Relaxed surfaces of Mo3Pt2N (P4132)

Miller indices refer to the conventional cell with roughly a = 6.8 Å. A slab's termination, or an adsorbate's site, needn't be the most stable one. Unless it was free, the lattice is the bulk crystal's, which may come from another functional.

A (221) slab (48 Mo, 16 N and 32 Pt atoms), relaxed in r2SCAN with the first 44 atoms held:
96
Lattice="9.6904 0 0 4.8452 14.5355 0 0 0 23.7162" pbc="T T F"
Mo 5.209 0.768 10.089
N 6.056 12.92 10.145
Mo 13.688 12.313 10.317
Mo 2.058 4.241 10.544
Pt 4.845 5.028 10.507
Pt 2.423 1.357 10.613
Pt 2.972 6.827 10.56
Mo 10.902 9.126 10.6
Mo 6.539 10.902 10.716
N 12.113 10.902 10.716
Mo 8.115 13.285 10.66
Pt 7.268 5.911 10.819
Mo 8.115 8.519 10.772
Mo 10.902 12.678 10.832
Pt 7.817 0.441 10.872
Pt 9.69 2.239 10.925
Mo 6.904 3.027 10.888
Mo 3.998 9.49 11.115
Mo 10.055 6.5 11.343
N 6.056 8.883 11.287
Pt 4.296 2.789 11.702
Mo 5.574 14.132 11.858
N 9.69 14.132 11.858
Pt 9.141 10.939 12.014
N 10.902 4.845 12.429
Mo 5.209 7.228 12.373
Mo 8.843 4.238 12.601
Mo 11.749 10.701 12.828
Pt 4.845 11.489 12.791
Pt 12.663 13.287 12.844
Mo 6.056 1.05 12.884
Mo 3.27 5.209 12.944
Pt 12.113 7.817 12.897
Mo 1.694 2.826 13
N 7.268 2.826 13
Mo 3.27 0.443 13.056
Mo 6.056 4.602 13.116
Pt 7.268 12.371 13.103
Pt 7.817 6.901 13.156
Pt 9.69 8.7 13.209
Mo 6.904 9.487 13.172
Mo 8.843 1.415 13.399
N 1.211 0.808 13.571
Mo 10.055 12.96 13.627
Pt 4.498 12.608 7.534
N 9.602 1.635 7.697
N 6.046 6.351 7.868
Mo 9.98 8.64 8.079
Pt 2.998 0.505 8.237
Mo 4.13 5.88 8.202
Pt 7.324 9.45 8.287
N 2.501 4.462 8.355
Pt 2.872 8.434 8.449
Pt 9.633 13.177 8.374
Mo 1.269 2.766 8.457
Mo 7.933 6.814 8.46
Mo 6.98 12.24 8.486
Mo 6.427 4.412 8.598
Pt 12.13 13.863 8.586
Mo 7.994 1.869 8.68
Mo 10.926 6.115 8.698
Pt 4.831 10.241 8.653
Mo 11.864 11.112 8.736
N 6.001 2.411 8.924
Mo 4.008 3.097 8.911
Mo 0.458 0.12 9.068
Pt 9.245 10.821 9.31
Pt 9.017 4.43 9.418
Mo 5.602 7.781 9.436
N 9.648 7.601 9.668
N 4.814 6.111 14.047
Mo 10.453 5.956 14.28
Pt 4.198 9.261 14.313
Pt 4.382 2.866 14.403
Mo 5.197 13.6 14.634
N 10.866 11.272 14.698
Mo 8.81 10.588 14.872
Mo 7.017 2.469 14.963
Mo 6.102 7.591 15.03
Pt 9.666 3.479 15.062
Mo 12.979 11.673 15.054
Mo 2.178 1.367 15.24
Pt 7.697 5.249 15.249
Mo 3.115 6.863 15.241
Mo 11.304 9.288 15.159
Mo 6.097 11.004 15.18
Pt 12.233 14.248 15.325
Pt 4.847 0.503 15.381
Pt 2.464 4.253 15.419
N 7.315 9.246 15.377
Mo 8.979 7.827 15.522
Mo 5.139 5.069 15.646
Pt 7.772 13.184 15.561
N 10.902 7.369 15.848
Mo 10.404 12.591 16.08
Pt 9.388 1.124 16.181

A (221) slab (48 Mo, 16 N and 32 Pt atoms), relaxed in r2SCAN with the first 49 atoms held:
96
Lattice="9.6904 0 0 4.8452 14.5355 0 0 0 23.7162" pbc="T T F"
Pt 4.498 12.608 6.284
N 9.602 1.635 6.447
N 6.046 6.351 6.618
Mo 9.98 8.64 6.829
Pt 2.998 0.505 6.987
Mo 4.13 5.88 6.952
Pt 7.324 9.45 7.037
N 2.501 4.462 7.105
Pt 9.633 13.177 7.124
Mo 1.269 2.766 7.207
Mo 7.933 6.814 7.21
Pt 2.872 8.434 7.199
Mo 6.98 12.24 7.236
Mo 6.427 4.412 7.348
Pt 12.13 13.863 7.336
Mo 7.994 1.869 7.43
Mo 10.926 6.115 7.448
Pt 4.831 10.241 7.403
Mo 11.864 11.112 7.486
N 6.001 2.411 7.674
Mo 4.008 3.097 7.661
Mo 0.458 0.12 7.818
Pt 9.245 10.821 8.06
Pt 9.017 4.43 8.168
Mo 5.602 7.781 8.186
N 9.648 7.601 8.418
Mo 5.209 0.768 8.839
N 6.056 12.92 8.895
Mo 13.688 12.313 9.067
Mo 2.058 4.241 9.294
Pt 4.845 5.028 9.257
Pt 2.972 6.827 9.31
Pt 2.423 1.357 9.363
Mo 10.902 9.126 9.35
Mo 8.115 13.285 9.41
Mo 8.115 8.519 9.522
Mo 6.539 10.902 9.466
N 12.113 10.902 9.466
Pt 7.817 0.441 9.622
Mo 6.904 3.027 9.638
Pt 7.268 5.911 9.569
Mo 10.902 12.678 9.582
Pt 9.69 2.239 9.675
Mo 3.998 9.49 9.865
N 6.056 8.883 10.037
Mo 10.055 6.5 10.093
Pt 4.296 2.789 10.452
Mo 5.574 14.132 10.608
N 9.69 14.132 10.608
Pt 9.088 10.943 10.705
N 10.893 4.862 11.206
Mo 5.214 7.294 11.163
Mo 8.85 4.237 11.286
Pt 12.203 7.956 11.634
Mo 11.756 10.761 11.623
Pt 4.785 11.374 11.584
Mo 6.125 1.091 11.662
Mo 3.241 5.294 11.696
Pt 12.662 13.34 11.673
Mo 3.249 0.496 11.769
Mo 1.71 2.808 11.787
N 7.291 2.872 11.768
Pt 9.656 8.647 11.803
Mo 6.094 4.604 11.926
Pt 7.213 12.377 11.876
Pt 7.818 6.806 11.965
Mo 6.793 9.471 12.006
Mo 8.844 1.462 12.161
N 1.206 0.819 12.291
Mo 9.984 12.903 12.34
N 4.814 6.121 12.812
Mo 10.45 5.972 13.015
Pt 4.377 2.877 13.161
Pt 4.181 9.268 13.248
Mo 5.19 13.592 13.404
N 10.826 11.278 13.464
Mo 8.779 10.563 13.558
Mo 7.015 2.468 13.738
Pt 9.639 3.52 13.809
Mo 6.093 7.588 13.823
Mo 12.956 11.696 13.84
Mo 11.239 9.299 13.853
Mo 2.187 1.347 13.98
Mo 3.086 6.87 13.991
Mo 6.07 11.045 13.98
Pt 4.861 0.506 14.091
Pt 7.659 5.248 14.104
N 7.303 9.253 14.137
Pt 2.447 4.253 14.159
Mo 8.97 7.853 14.225
Pt 12.246 14.259 14.163
Pt 7.782 13.196 14.311
Mo 5.115 5.06 14.403
N 10.885 7.374 14.571
Mo 10.383 12.627 14.813
Pt 9.415 1.152 14.929

A (221) slab (48 Mo, 16 N and 32 Pt atoms), relaxed in r2SCAN with the first 49 atoms held:
96
Lattice="9.6904 0 0 4.8452 14.5355 0 0 0 23.7162" pbc="T T F"
Pt 9.388 1.124 6.285
Mo 10.404 12.591 6.386
N 10.902 7.369 6.618
Mo 5.139 5.069 6.82
Mo 8.979 7.827 6.945
Pt 7.772 13.184 6.905
Pt 2.464 4.253 7.047
Pt 4.847 0.503 7.086
N 7.315 9.246 7.09
Pt 12.233 14.248 7.141
Mo 2.178 1.367 7.226
Pt 7.697 5.249 7.217
Mo 3.115 6.863 7.225
Mo 11.304 9.288 7.307
Mo 6.097 11.004 7.286
Pt 9.666 3.479 7.404
Mo 6.102 7.591 7.436
Mo 12.979 11.673 7.413
Mo 7.017 2.469 7.504
Mo 8.81 10.588 7.595
N 10.866 11.272 7.768
Mo 5.197 13.6 7.832
Pt 4.382 2.866 8.063
Mo 10.453 5.956 8.186
Pt 4.198 9.261 8.153
N 4.814 6.111 8.419
Mo 10.055 12.96 8.839
N 1.211 0.808 8.895
Mo 8.843 1.415 9.067
Pt 7.817 6.901 9.31
Pt 9.69 8.7 9.257
Mo 6.904 9.487 9.294
Mo 3.27 0.443 9.41
Mo 6.056 4.602 9.35
Pt 7.268 12.371 9.363
Mo 1.694 2.826 9.466
N 7.268 2.826 9.466
Mo 3.27 5.209 9.522
Mo 6.056 1.05 9.582
Pt 12.113 7.817 9.569
Mo 11.749 10.701 9.638
Pt 12.663 13.287 9.622
Pt 4.845 11.489 9.675
Mo 8.843 4.238 9.865
N 10.902 4.845 10.037
Mo 5.209 7.228 10.093
Pt 9.141 10.939 10.452
Mo 5.574 14.132 10.608
N 9.69 14.132 10.608
Pt 4.273 2.744 10.711
Mo 10.05 6.426 11.156
N 6.064 8.865 11.202
Mo 4.004 9.478 11.306
Pt 7.86 0.442 11.576
Pt 9.642 2.367 11.609
Mo 6.884 2.996 11.606
Pt 7.358 5.769 11.631
Mo 10.914 12.67 11.64
Mo 8.087 8.432 11.71
Pt 4.806 5.064 11.764
Mo 6.549 10.924 11.782
N 12.124 10.866 11.769
Mo 8.118 13.257 11.794
Pt 2.374 1.37 11.855
Mo 10.946 9.098 11.918
Mo 2 4.27 11.967
Pt 2.975 6.906 11.954
Mo 13.665 12.278 12.163
N 6.042 12.923 12.295
Mo 5.221 0.739 12.419
N 9.655 7.578 12.813
Mo 5.59 7.78 13.016
Pt 9.24 10.797 13.154
Pt 8.988 4.423 13.251
Mo 0.452 0.112 13.395
N 5.986 2.39 13.535
Mo 3.996 3.113 13.492
Mo 7.994 1.857 13.808
Mo 6.351 4.396 13.808
Mo 10.919 6.107 13.801
Pt 4.808 10.216 13.809
Mo 11.855 11.116 13.751
Pt 12.134 13.86 13.868
Mo 1.262 2.742 14.039
Mo 7.899 6.814 13.999
Mo 6.98 12.257 13.975
N 2.508 4.441 14.109
Pt 2.846 8.433 14.101
Pt 9.637 13.153 14.093
Pt 3.01 0.5 14.213
Mo 4.132 5.84 14.2
Pt 7.306 9.452 14.177
Mo 9.962 8.631 14.397
N 6.027 6.351 14.562
N 9.602 1.582 14.787
Pt 4.498 12.591 14.925

A (221) slab with C added as an adsorbate (1 C, 48 Mo, 16 N and 32 Pt atoms), relaxed in r2SCAN with the first 49 atoms held:
97
Lattice="9.6904 0 0 4.8452 14.5355 0 0 0 23.7162" pbc="T T F"
Pt 4.498 12.608 6.284
N 9.602 1.635 6.447
N 6.046 6.351 6.618
Mo 9.98 8.64 6.829
Pt 2.998 0.505 6.987
Mo 4.13 5.88 6.952
Pt 7.324 9.45 7.037
N 2.501 4.462 7.105
Pt 9.633 13.177 7.124
Mo 1.269 2.766 7.207
Mo 7.933 6.814 7.21
Pt 2.872 8.434 7.199
Mo 6.98 12.24 7.236
Mo 6.427 4.412 7.348
Pt 12.13 13.863 7.336
Mo 7.994 1.869 7.43
Mo 10.926 6.115 7.448
Pt 4.831 10.241 7.403
Mo 11.864 11.112 7.486
N 6.001 2.411 7.674
Mo 4.008 3.097 7.661
Mo 0.458 0.12 7.818
Pt 9.245 10.821 8.06
Pt 9.017 4.43 8.168
Mo 5.602 7.781 8.186
N 9.648 7.601 8.418
Mo 5.209 0.768 8.839
N 6.056 12.92 8.895
Mo 13.688 12.313 9.067
Mo 2.058 4.241 9.294
Pt 4.845 5.028 9.257
Pt 2.972 6.827 9.31
Pt 2.423 1.357 9.363
Mo 10.902 9.126 9.35
Mo 8.115 13.285 9.41
Mo 8.115 8.519 9.522
Mo 6.539 10.902 9.466
N 12.113 10.902 9.466
Pt 7.817 0.441 9.622
Mo 6.904 3.027 9.638
Pt 7.268 5.911 9.569
Mo 10.902 12.678 9.582
Pt 9.69 2.239 9.675
Mo 3.998 9.49 9.865
N 6.056 8.883 10.037
Mo 10.055 6.5 10.093
Pt 4.296 2.789 10.452
Mo 5.574 14.132 10.608
N 9.69 14.132 10.608
Pt 9.074 10.949 10.704
N 10.902 4.854 11.202
Mo 5.224 7.283 11.158
Mo 8.855 4.237 11.277
Pt 12.208 7.948 11.628
Mo 11.718 10.728 11.568
Pt 4.809 11.371 11.604
Mo 6.118 1.098 11.66
Mo 3.242 5.291 11.7
Pt 12.691 13.307 11.654
Mo 3.244 0.492 11.782
Mo 1.711 2.798 11.793
N 7.289 2.883 11.766
Pt 9.663 8.651 11.798
Mo 6.091 4.62 11.923
Pt 7.213 12.378 11.882
Pt 7.838 6.793 11.967
Mo 6.862 9.42 11.955
Mo 8.835 1.478 12.162
N 1.189 0.817 12.296
Mo 9.992 12.916 12.339
N 4.81 6.125 12.816
Mo 10.462 5.967 13.013
Pt 4.376 2.897 13.147
Pt 4.183 9.281 13.21
N 10.841 11.28 13.442
Mo 5.248 13.609 13.454
Mo 8.83 10.569 13.55
Mo 7.014 2.514 13.739
Pt 9.652 3.537 13.804
Mo 6.085 7.593 13.802
Mo 11.25 9.292 13.842
Mo 12.925 11.731 13.912
Mo 2.179 1.375 13.985
Mo 3.093 6.891 13.99
Mo 6.122 10.967 14.037
Pt 12.185 14.34 14.039
Pt 4.832 0.54 14.119
Pt 7.665 5.26 14.114
N 7.347 9.226 14.133
Pt 2.459 4.268 14.168
Mo 8.98 7.846 14.227
Pt 7.865 13.189 14.283
Mo 5.131 5.064 14.408
N 10.892 7.37 14.571
Mo 10.434 12.636 14.82
Pt 9.368 1.182 14.918
C 4.86 12.201 14.885

A (221) slab with C added as an adsorbate (1 C, 48 Mo, 16 N and 32 Pt atoms), relaxed in r2SCAN with the first 49 atoms held:
97
Lattice="9.6904 0 0 4.8452 14.5355 0 0 0 23.7162" pbc="T T F"
Pt 9.388 1.124 6.285
Mo 10.404 12.591 6.386
N 10.902 7.369 6.618
Mo 5.139 5.069 6.82
Mo 8.979 7.827 6.945
Pt 7.772 13.184 6.905
Pt 2.464 4.253 7.047
Pt 4.847 0.503 7.086
N 7.315 9.246 7.09
Pt 12.233 14.248 7.141
Mo 2.178 1.367 7.226
Pt 7.697 5.249 7.217
Mo 3.115 6.863 7.225
Mo 11.304 9.288 7.307
Mo 6.097 11.004 7.286
Pt 9.666 3.479 7.404
Mo 6.102 7.591 7.436
Mo 12.979 11.673 7.413
Mo 7.017 2.469 7.504
Mo 8.81 10.588 7.595
N 10.866 11.272 7.768
Mo 5.197 13.6 7.832
Pt 4.382 2.866 8.063
Mo 10.453 5.956 8.186
Pt 4.198 9.261 8.153
N 4.814 6.111 8.419
Mo 10.055 12.96 8.839
N 1.211 0.808 8.895
Mo 8.843 1.415 9.067
Pt 7.817 6.901 9.31
Pt 9.69 8.7 9.257
Mo 6.904 9.487 9.294
Mo 3.27 0.443 9.41
Mo 6.056 4.602 9.35
Pt 7.268 12.371 9.363
Mo 1.694 2.826 9.466
N 7.268 2.826 9.466
Mo 3.27 5.209 9.522
Mo 6.056 1.05 9.582
Pt 12.113 7.817 9.569
Mo 11.749 10.701 9.638
Pt 12.663 13.287 9.622
Pt 4.845 11.489 9.675
Mo 8.843 4.238 9.865
N 10.902 4.845 10.037
Mo 5.209 7.228 10.093
Pt 9.141 10.939 10.452
Mo 5.574 14.132 10.608
N 9.69 14.132 10.608
Pt 4.271 2.734 10.709
Mo 10.076 6.457 11.166
N 6.07 8.854 11.22
Mo 4.008 9.505 11.36
Pt 7.858 0.437 11.579
Pt 9.639 2.37 11.609
Mo 6.878 2.987 11.6
Pt 7.363 5.764 11.631
Mo 10.897 12.685 11.611
Mo 8.1 8.432 11.735
Pt 4.81 5.05 11.757
Mo 6.537 10.925 11.774
N 12.128 10.887 11.789
Mo 8.125 13.274 11.799
Pt 2.366 1.377 11.856
Mo 10.922 9.102 11.934
Mo 1.999 4.275 11.963
Pt 3.002 6.923 11.954
Mo 13.673 12.288 12.155
N 6.05 12.922 12.292
Mo 5.217 0.716 12.417
N 9.687 7.596 12.845
Mo 5.573 7.795 13.039
Pt 9.15 10.838 13.091
Pt 9 4.425 13.255
Mo 0.451 0.095 13.401
N 5.98 2.377 13.542
Mo 4 3.096 13.485
Mo 7.992 1.859 13.804
Mo 6.369 4.384 13.799
Mo 10.919 6.1 13.774
Pt 4.841 10.261 13.828
Mo 11.754 11.054 13.86
Pt 12.134 13.817 13.854
Mo 1.267 2.734 14.041
Mo 7.901 6.791 13.994
Mo 6.957 12.283 13.99
N 2.51 4.428 14.11
Pt 9.635 13.145 14.117
Pt 3.006 0.49 14.209
Mo 4.136 5.81 14.198
Pt 2.978 8.309 14.204
Pt 7.321 9.425 14.214
Mo 9.98 8.808 14.45
N 6.033 6.337 14.553
N 9.6 1.563 14.777
Pt 4.505 12.619 14.971
C 11.578 9.655 15.233

A (221) slab with O added as an adsorbate (48 Mo, 16 N, 1 O and 32 Pt atoms), relaxed in r2SCAN with the first 49 atoms held:
97
Lattice="9.6904 0 0 4.8452 14.5355 0 0 0 23.7162" pbc="T T F"
Pt 4.498 12.608 6.284
N 9.602 1.635 6.447
N 6.046 6.351 6.618
Mo 9.98 8.64 6.829
Pt 2.998 0.505 6.987
Mo 4.13 5.88 6.952
Pt 7.324 9.45 7.037
N 2.501 4.462 7.105
Pt 9.633 13.177 7.124
Mo 1.269 2.766 7.207
Mo 7.933 6.814 7.21
Pt 2.872 8.434 7.199
Mo 6.98 12.24 7.236
Mo 6.427 4.412 7.348
Pt 12.13 13.863 7.336
Mo 7.994 1.869 7.43
Mo 10.926 6.115 7.448
Pt 4.831 10.241 7.403
Mo 11.864 11.112 7.486
N 6.001 2.411 7.674
Mo 4.008 3.097 7.661
Mo 0.458 0.12 7.818
Pt 9.245 10.821 8.06
Pt 9.017 4.43 8.168
Mo 5.602 7.781 8.186
N 9.648 7.601 8.418
Mo 5.209 0.768 8.839
N 6.056 12.92 8.895
Mo 13.688 12.313 9.067
Mo 2.058 4.241 9.294
Pt 4.845 5.028 9.257
Pt 2.972 6.827 9.31
Pt 2.423 1.357 9.363
Mo 10.902 9.126 9.35
Mo 8.115 13.285 9.41
Mo 8.115 8.519 9.522
Mo 6.539 10.902 9.466
N 12.113 10.902 9.466
Pt 7.817 0.441 9.622
Mo 6.904 3.027 9.638
Pt 7.268 5.911 9.569
Mo 10.902 12.678 9.582
Pt 9.69 2.239 9.675
Mo 3.998 9.49 9.865
N 6.056 8.883 10.037
Mo 10.055 6.5 10.093
Pt 4.296 2.789 10.452
Mo 5.574 14.132 10.608
N 9.69 14.132 10.608
Pt 9.079 10.941 10.7
N 10.899 4.847 11.199
Mo 5.216 7.288 11.15
Mo 8.849 4.239 11.274
Pt 12.219 7.958 11.635
Mo 11.742 10.736 11.587
Pt 4.807 11.387 11.608
Mo 6.107 1.103 11.654
Mo 3.234 5.287 11.702
Pt 12.671 13.313 11.659
Mo 3.25 0.49 11.787
Mo 1.699 2.794 11.79
N 7.288 2.889 11.766
Pt 9.671 8.649 11.804
Mo 6.094 4.623 11.926
Pt 7.218 12.378 11.875
Pt 7.821 6.812 11.965
Mo 6.819 9.443 11.989
Mo 8.835 1.469 12.169
N 1.182 0.798 12.311
Mo 9.987 12.921 12.322
N 4.797 6.131 12.814
Mo 10.456 5.989 13.001
Pt 4.367 2.9 13.147
Pt 4.176 9.304 13.245
N 10.825 11.284 13.399
Mo 5.235 13.671 13.418
Mo 8.824 10.583 13.532
Mo 7.004 2.529 13.737
Pt 9.642 3.556 13.798
Mo 6.052 7.576 13.806
Mo 11.26 9.315 13.86
Mo 12.858 11.741 13.908
Mo 2.196 1.374 13.993
Mo 3.086 6.891 13.996
Mo 6.205 10.946 14.028
Pt 4.856 0.547 14.113
Pt 7.66 5.274 14.117
N 7.329 9.246 14.125
Pt 12.223 14.353 14.064
Pt 2.45 4.275 14.165
Mo 8.966 7.854 14.223
Pt 7.857 13.211 14.268
Mo 5.118 5.068 14.407
N 10.872 7.388 14.564
O 4.841 12.177 14.812
Mo 10.463 12.643 14.802
Pt 9.391 1.213 14.932

A (221) slab with O added as an adsorbate (48 Mo, 16 N, 1 O and 32 Pt atoms), relaxed in r2SCAN with the first 49 atoms held:
97
Lattice="9.6904 0 0 4.8452 14.5355 0 0 0 23.7162" pbc="T T F"
Pt 9.388 1.124 6.285
Mo 10.404 12.591 6.386
N 10.902 7.369 6.618
Mo 5.139 5.069 6.82
Mo 8.979 7.827 6.945
Pt 7.772 13.184 6.905
Pt 2.464 4.253 7.047
Pt 4.847 0.503 7.086
N 7.315 9.246 7.09
Pt 12.233 14.248 7.141
Mo 2.178 1.367 7.226
Pt 7.697 5.249 7.217
Mo 3.115 6.863 7.225
Mo 11.304 9.288 7.307
Mo 6.097 11.004 7.286
Pt 9.666 3.479 7.404
Mo 6.102 7.591 7.436
Mo 12.979 11.673 7.413
Mo 7.017 2.469 7.504
Mo 8.81 10.588 7.595
N 10.866 11.272 7.768
Mo 5.197 13.6 7.832
Pt 4.382 2.866 8.063
Mo 10.453 5.956 8.186
Pt 4.198 9.261 8.153
N 4.814 6.111 8.419
Mo 10.055 12.96 8.839
N 1.211 0.808 8.895
Mo 8.843 1.415 9.067
Pt 7.817 6.901 9.31
Pt 9.69 8.7 9.257
Mo 6.904 9.487 9.294
Mo 3.27 0.443 9.41
Mo 6.056 4.602 9.35
Pt 7.268 12.371 9.363
Mo 1.694 2.826 9.466
N 7.268 2.826 9.466
Mo 3.27 5.209 9.522
Mo 6.056 1.05 9.582
Pt 12.113 7.817 9.569
Mo 11.749 10.701 9.638
Pt 12.663 13.287 9.622
Pt 4.845 11.489 9.675
Mo 8.843 4.238 9.865
N 10.902 4.845 10.037
Mo 5.209 7.228 10.093
Pt 9.141 10.939 10.452
Mo 5.574 14.132 10.608
N 9.69 14.132 10.608
Pt 4.272 2.743 10.709
Mo 10.057 6.423 11.166
N 6.067 8.87 11.205
Mo 4.008 9.478 11.319
Pt 7.844 0.436 11.578
Pt 9.653 2.328 11.584
Mo 6.886 3.005 11.597
Pt 7.334 5.816 11.643
Mo 10.917 12.663 11.644
Mo 8.096 8.439 11.717
Pt 4.808 5.052 11.766
Mo 6.548 10.927 11.781
N 12.122 10.862 11.778
Mo 8.117 13.259 11.79
Pt 2.388 1.361 11.861
Pt 2.974 6.889 11.949
Mo 10.935 9.081 11.911
Mo 1.988 4.251 11.961
Mo 13.664 12.284 12.163
N 6.045 12.924 12.299
Mo 5.214 0.742 12.422
N 9.658 7.607 12.82
Mo 5.574 7.792 13.008
Pt 9.006 4.402 13.143
Pt 9.23 10.804 13.135
Mo 0.452 0.115 13.395
N 5.988 2.403 13.532
Mo 4 3.131 13.497
Mo 7.993 1.858 13.799
Mo 6.372 4.407 13.808
Pt 4.822 10.252 13.811
Mo 11.841 11.122 13.761
Mo 10.907 6.117 13.877
Pt 12.132 13.863 13.874
Mo 1.277 2.74 14.033
Mo 6.989 12.259 13.977
N 2.488 4.468 14.083
Mo 7.931 6.755 14.072
Pt 2.904 8.462 14.062
Pt 9.637 13.152 14.092
Pt 3.004 0.497 14.224
Mo 4.141 5.864 14.196
Pt 7.304 9.442 14.162
Mo 10.034 8.683 14.42
N 6.063 6.361 14.549
N 9.594 1.603 14.778
Pt 4.507 12.618 14.94
O 9.587 6.905 15.279

A (221) slab with O added as an adsorbate (48 Mo, 16 N, 1 O and 32 Pt atoms), relaxed in r2SCAN with the first 49 atoms held:
97
Lattice="9.6904 0 0 4.8452 14.5355 0 0 0 23.7162" pbc="T T F"
Pt 4.498 12.608 6.284
N 9.602 1.635 6.447
N 6.046 6.351 6.618
Mo 9.98 8.64 6.829
Pt 2.998 0.505 6.987
Mo 4.13 5.88 6.952
Pt 7.324 9.45 7.037
N 2.501 4.462 7.105
Pt 9.633 13.177 7.124
Mo 1.269 2.766 7.207
Mo 7.933 6.814 7.21
Pt 2.872 8.434 7.199
Mo 6.98 12.24 7.236
Mo 6.427 4.412 7.348
Pt 12.13 13.863 7.336
Mo 7.994 1.869 7.43
Mo 10.926 6.115 7.448
Pt 4.831 10.241 7.403
Mo 11.864 11.112 7.486
N 6.001 2.411 7.674
Mo 4.008 3.097 7.661
Mo 0.458 0.12 7.818
Pt 9.245 10.821 8.06
Pt 9.017 4.43 8.168
Mo 5.602 7.781 8.186
N 9.648 7.601 8.418
Mo 5.209 0.768 8.839
N 6.056 12.92 8.895
Mo 13.688 12.313 9.067
Mo 2.058 4.241 9.294
Pt 4.845 5.028 9.257
Pt 2.972 6.827 9.31
Pt 2.423 1.357 9.363
Mo 10.902 9.126 9.35
Mo 8.115 13.285 9.41
Mo 8.115 8.519 9.522
Mo 6.539 10.902 9.466
N 12.113 10.902 9.466
Pt 7.817 0.441 9.622
Mo 6.904 3.027 9.638
Pt 7.268 5.911 9.569
Mo 10.902 12.678 9.582
Pt 9.69 2.239 9.675
Mo 3.998 9.49 9.865
N 6.056 8.883 10.037
Mo 10.055 6.5 10.093
Pt 4.296 2.789 10.452
Mo 5.574 14.132 10.608
N 9.69 14.132 10.608
Pt 9.087 10.947 10.704
N 10.912 4.863 11.206
Mo 5.219 7.267 11.171
Mo 8.861 4.24 11.314
Pt 12.21 7.941 11.643
Mo 11.756 10.757 11.626
Pt 4.782 11.368 11.59
Mo 6.12 1.101 11.663
Mo 3.274 5.288 11.722
Pt 12.665 13.339 11.673
Mo 3.246 0.499 11.769
Mo 1.709 2.801 11.785
N 7.289 2.889 11.772
Pt 9.669 8.655 11.796
Mo 6.057 4.635 11.885
Pt 7.837 6.817 11.946
Pt 7.212 12.377 11.873
Mo 6.791 9.469 12.004
Mo 8.832 1.464 12.16
N 1.203 0.818 12.29
Mo 9.99 12.902 12.34
N 4.872 6.087 12.816
Mo 10.45 5.965 13.017
Pt 4.391 2.888 13.15
Pt 4.199 9.249 13.251
Mo 5.194 13.58 13.404
N 10.825 11.268 13.475
Mo 8.772 10.556 13.553
Mo 6.987 2.485 13.739
Pt 9.634 3.514 13.805
Mo 6.109 7.549 13.806
Mo 11.249 9.285 13.846
Mo 12.956 11.686 13.837
Mo 2.185 1.332 13.983
Mo 3.135 6.847 13.996
Mo 6.078 11.033 13.98
Pt 4.86 0.509 14.089
Pt 2.439 4.236 14.138
Pt 7.625 5.227 14.054
N 7.304 9.231 14.137
Mo 8.977 7.858 14.215
Pt 12.246 14.262 14.161
Pt 7.787 13.191 14.309
N 10.912 7.352 14.557
Mo 5.029 4.963 14.75
Mo 10.384 12.631 14.812
Pt 9.414 1.148 14.927
O 5.069 4.723 16.417
